Relaxed point defects in GaS (P63/mmc)

Each is one defect in a periodic cell, named by the atoms that it adds and removes. Nearby atoms may have rearranged, and its site needn't be the most stable one. Unless it was free, the lattice is the bulk crystal's, which may come from another functional.

One interstitial P atom (Ga28PS28, charge -3), loosely relaxed in r2SCAN+rVV10:
57
Lattice="7.162 6.2024 0 -1.7905 9.3037 0 0 0 15.5072" pbc="T T T"
S 1.714 11.655 1.131
S 3.627 8.143 1.307
S -0.156 8.185 1.421
S -0.01 2.052 1.72
S 1.708 5.193 1.666
S 5.271 5.208 1.679
S 5.233 11.348 1.704
Ga 1.773 9.42 1.948
Ga 1.874 3.04 2.721
Ga -0.056 6.231 2.747
Ga 5.189 9.24 2.682
Ga 5.325 15.44 2.706
Ga 3.394 6.299 2.829
Ga 3.378 12.35 2.77
P 2.013 10.186 3.994
Ga 1.862 8.123 4.776
Ga 5.185 9.143 5.116
Ga 1.926 3.006 5.164
Ga -0.076 6.119 5.175
Ga -1.677 9.201 5.152
Ga 3.458 12.387 5.239
Ga 3.694 5.987 5.266
S 0.02 2.026 6.074
S 1.727 5.108 6.218
S 5.264 11.203 6.168
S -0.029 8.117 6.327
S 5.574 5.122 6.377
S 3.652 8.013 6.398
S 1.776 11.646 6.581
S 0.011 4.267 9.318
S 3.596 4.291 9.329
S 1.798 7.359 9.334
S 5.407 7.364 9.313
S 3.607 10.449 9.296
S 0.01 10.467 9.313
S 5.382 13.548 9.315
Ga 0.031 0.116 10.376
Ga 1.816 3.244 10.378
Ga 0.016 6.333 10.401
Ga 3.61 6.356 10.395
Ga 1.811 9.445 10.369
Ga 5.394 9.426 10.381
Ga 3.586 12.52 10.368
Ga 0.023 0.097 12.804
Ga 1.816 3.22 12.819
Ga 0.019 6.305 12.834
Ga 3.608 6.346 12.82
Ga 1.808 9.411 12.808
Ga 5.398 9.408 12.822
Ga 3.586 12.507 12.802
S 0.018 4.235 13.911
S 3.598 4.272 13.869
S 1.799 7.349 13.902
S 5.412 7.341 13.897
S 0.011 10.44 13.88
S 3.594 10.437 13.889
S 5.368 13.529 13.884

One interstitial P atom (Ga28PS28, charge -1), loosely relaxed in r2SCAN+rVV10:
57
Lattice="7.162 6.2024 0 -1.7905 9.3037 0 0 0 15.5072" pbc="T T T"
S 1.807 5.154 1.341
S -0.03 1.985 1.356
S 5.387 5.131 1.357
S -0.035 8.194 1.369
S 3.599 8.184 1.388
S 5.416 11.265 1.35
S 1.805 11.3 1.478
Ga 1.72 3.086 2.394
Ga 3.669 12.37 2.415
Ga 0.002 6.133 2.459
Ga 3.593 6.117 2.476
Ga 1.778 9.16 2.451
Ga 5.368 9.227 2.477
Ga 5.372 15.447 2.477
Ga 1.719 3.061 4.779
Ga 3.711 12.353 4.808
Ga 0.018 6.103 4.899
Ga 3.613 6.069 4.914
Ga 1.798 9.095 4.857
Ga -1.771 9.232 4.915
Ga 5.372 9.198 4.917
P 1.816 11.286 5.548
S 0.022 2 5.973
S 1.805 5.07 5.96
S 5.425 5.062 5.972
S 3.597 8.132 5.98
S 0.002 8.158 5.984
S 5.409 11.265 5.979
S 1.679 11.611 7.493
S -0.023 4.209 9.397
S 1.773 7.314 9.41
S 5.345 7.313 9.442
S 3.605 10.378 9.45
S 5.344 13.519 9.404
S -0.096 10.374 9.504
S 3.565 4.308 9.558
Ga 1.755 3.183 10.483
Ga -0.021 6.279 10.461
Ga 1.77 9.38 10.474
Ga 5.383 9.373 10.532
Ga 3.583 12.468 10.479
Ga 7.091 6.25 10.554
Ga 3.562 6.362 10.573
Ga 1.771 3.173 12.896
Ga -0.01 6.271 12.895
Ga 1.781 9.374 12.897
Ga 5.39 9.357 12.948
Ga 3.583 12.457 12.897
Ga 7.114 6.246 12.961
Ga 3.569 6.322 12.976
S 3.573 4.199 13.949
S 0.006 4.218 13.99
S 1.744 7.322 13.999
S -0.02 10.404 13.961
S 3.565 10.395 13.975
S 5.356 13.472 13.996
S 5.364 7.311 14.055

One interstitial P atom (Ga28PS28, charge +1), relaxed in r2SCAN+rVV10:
57
Lattice="7.162 6.2024 0 -1.7905 9.3037 0 0 0 15.5072" pbc="T T T"
S 2.028 11.431 1.001
S -0.117 1.964 1.414
S 5.331 5.124 1.531
S -0.066 8.189 1.489
S 1.79 5.092 1.619
S 5.383 11.368 1.608
S 3.567 8.262 1.733
Ga 1.901 2.851 2.045
Ga 1.692 9.483 2.153
Ga 3.508 12.366 2.612
Ga 3.596 6.109 2.673
Ga 0.005 6.174 2.668
Ga 5.445 9.313 2.664
Ga 5.333 15.462 2.658
P 0.453 10.665 3.876
Ga 3.602 6.11 5.075
Ga 0.008 6.173 5.082
Ga 5.447 9.314 5.086
Ga 3.512 12.369 5.135
Ga 5.348 15.469 5.083
Ga 1.696 9.482 5.599
Ga 1.906 2.853 5.706
S 3.571 8.262 6.016
S 1.795 5.094 6.129
S 5.385 11.369 6.14
S 5.34 5.128 6.211
S -0.114 1.965 6.333
S -0.062 8.188 6.261
S 2.033 11.432 6.747
S -0.014 4.169 9.318
S 1.758 7.267 9.317
S 5.341 7.259 9.323
S -0.028 10.367 9.344
S 5.344 13.464 9.329
S 3.552 4.184 9.364
S 3.585 10.342 9.394
Ga 1.766 3.138 10.413
Ga -0.023 6.233 10.406
Ga 7.127 6.224 10.405
Ga 3.552 6.257 10.412
Ga 1.764 9.322 10.413
Ga 5.396 9.31 10.417
Ga 3.564 12.439 10.413
Ga 1.766 3.138 12.844
Ga 7.127 6.224 12.845
Ga 3.552 6.256 12.84
Ga 1.764 9.322 12.841
Ga 5.394 9.311 12.84
Ga 3.564 12.439 12.839
Ga -0.023 6.233 12.85
S -0.014 4.169 13.939
S 3.553 4.183 13.89
S 1.759 7.267 13.936
S 5.34 7.258 13.929
S 3.584 10.344 13.862
S -0.03 10.366 13.909
S 5.343 13.465 13.924

One interstitial P atom (Ga28PS28, charge -2, atomic moments summing to 0.5 μB), loosely relaxed in r2SCAN+rVV10:
57
Lattice="7.162 6.2024 0 -1.7905 9.3037 0 0 0 15.5072" pbc="T T T"
S 1.749 11.624 1.191
S 3.658 8.162 1.281
S -0.111 8.199 1.381
S 1.748 5.214 1.646
S 5.37 5.24 1.588
S 0.012 2.09 1.683
S 5.282 11.35 1.678
Ga 1.801 9.377 1.973
Ga 1.873 3.078 2.705
Ga -0.047 6.25 2.699
Ga 3.544 6.267 2.681
Ga 5.212 9.241 2.671
Ga -1.748 9.288 2.67
Ga 3.437 12.436 2.673
P 2.039 10.125 4.02
Ga 3.562 6.118 5.15
Ga -0.073 6.157 5.131
Ga 5.18 9.15 5.101
Ga -1.744 9.221 5.117
Ga 3.367 12.265 5.132
Ga 1.929 2.948 5.153
Ga 1.768 8.352 5.247
S -0.003 2.022 6.076
S 5.417 5.11 6.146
S 5.253 11.238 6.072
S 1.717 5.113 6.15
S -0.196 8.098 6.442
S 3.703 8.024 6.499
S 1.75 11.644 6.623
S 0.012 4.245 9.317
S 3.594 4.279 9.345
S 1.798 7.337 9.344
S 0.009 10.443 9.328
S 3.603 10.436 9.319
S 5.413 7.34 9.35
S 5.371 13.532 9.356
Ga 0.037 0.099 10.415
Ga 1.813 3.222 10.385
Ga 0.015 6.303 10.406
Ga 3.609 6.333 10.416
Ga 1.809 9.42 10.382
Ga 5.397 9.414 10.397
Ga 3.577 12.503 10.396
Ga 0.037 0.086 12.838
Ga 1.813 3.213 12.83
Ga 0.016 6.29 12.84
Ga 3.612 6.331 12.837
Ga 1.808 9.405 12.822
Ga 5.405 9.4 12.836
Ga 3.584 12.496 12.828
S 0.02 4.229 13.925
S 3.595 4.26 13.888
S 1.797 7.339 13.901
S 5.416 7.334 13.906
S 0.022 10.439 13.902
S 3.599 10.425 13.901
S 5.371 13.517 13.898

One interstitial P atom (Ga28PS28, atomic moments summing to 0.6 μB), relaxed in r2SCAN+rVV10:
57
Lattice="7.162 6.2024 0 -1.7905 9.3037 0 0 0 15.5072" pbc="T T T"
S 1.769 5.182 1.349
S -0.071 2.002 1.355
S 5.356 5.133 1.413
S -0.059 8.215 1.383
S 3.573 8.207 1.392
S 5.362 11.306 1.413
S 1.76 11.321 1.498
Ga 1.669 3.114 2.378
Ga 1.752 9.18 2.442
Ga 3.553 6.146 2.486
Ga -0.024 6.161 2.481
Ga 5.337 9.242 2.489
Ga 3.593 12.377 2.464
Ga 5.35 15.474 2.489
Ga 1.629 3.146 4.762
Ga 3.579 6.12 4.929
Ga -0.009 6.155 4.927
Ga 1.79 9.078 4.854
Ga 5.334 9.236 4.931
Ga -1.786 9.285 4.932
Ga 3.702 12.411 4.881
P 1.724 11.318 5.515
S -0.013 2.049 5.991
S 1.776 5.116 5.986
S 5.395 5.123 6.009
S -0.019 8.209 6.014
S 3.571 8.179 6.021
S 5.381 11.304 6.016
S 1.474 11.477 7.486
S 0.038 4.179 9.365
S 1.818 7.29 9.375
S 5.397 7.285 9.397
S 3.654 10.357 9.431
S 5.386 13.482 9.383
S 3.626 4.242 9.496
S -0.034 10.336 9.54
Ga 0.031 6.25 10.438
Ga 1.804 3.172 10.485
Ga 7.11 6.202 10.533
Ga 3.609 6.318 10.508
Ga 1.849 9.331 10.483
Ga 5.443 9.345 10.491
Ga 3.635 12.432 10.482
Ga -0.002 0.027 12.95
Ga 1.809 3.16 12.902
Ga 0.023 6.249 12.88
Ga 3.603 6.273 12.931
Ga 1.826 9.344 12.901
Ga 5.413 9.342 12.916
Ga 3.613 12.436 12.902
S 0.02 10.383 13.946
S 0.025 4.193 13.973
S 3.608 4.18 13.953
S 1.79 7.283 13.974
S 5.385 7.29 14.007
S 3.605 10.374 13.972
S 5.392 13.457 13.98
